Relaxed surfaces of GeSb (R-3m)

Miller indices refer to the conventional cell with roughly a = 4.1 Å, c = 44.5 Å. A slab's termination, or an adsorbate's site, needn't be the most stable one. Unless it was free, the lattice is the bulk crystal's, which may come from another functional.

A (0001) slab (4 Ge and 4 Sb atoms), relaxed in r2SCAN with the first 4 atoms held:
8
Lattice="4.1025 0 0 -2.0513 3.5529 0 0 0 26.7694" pbc="T T F"
Ge 0 2.369 10.824
Sb 2.051 1.184 12.061
Ge 0 0 14.425
Sb 0 2.369 15.7
Sb 0 0 7.158
Ge 0 2.369 8.381
Sb 2.051 1.184 18.317
Ge 0 0 19.561

A (0001) slab (4 Ge and 4 Sb atoms), relaxed in r2SCAN:
8
Lattice="4.1025 0 0 -2.0513 3.5529 0 0 0 26.4796" pbc="T T F"
Sb 0 0 7.085
Ge 0 2.369 8.318
Sb 2.051 1.184 10.779
Ge 0 0 12.015
Ge 0 0 14.465
Sb 0 2.369 15.701
Ge 2.051 1.184 18.162
Sb 0 0 19.394
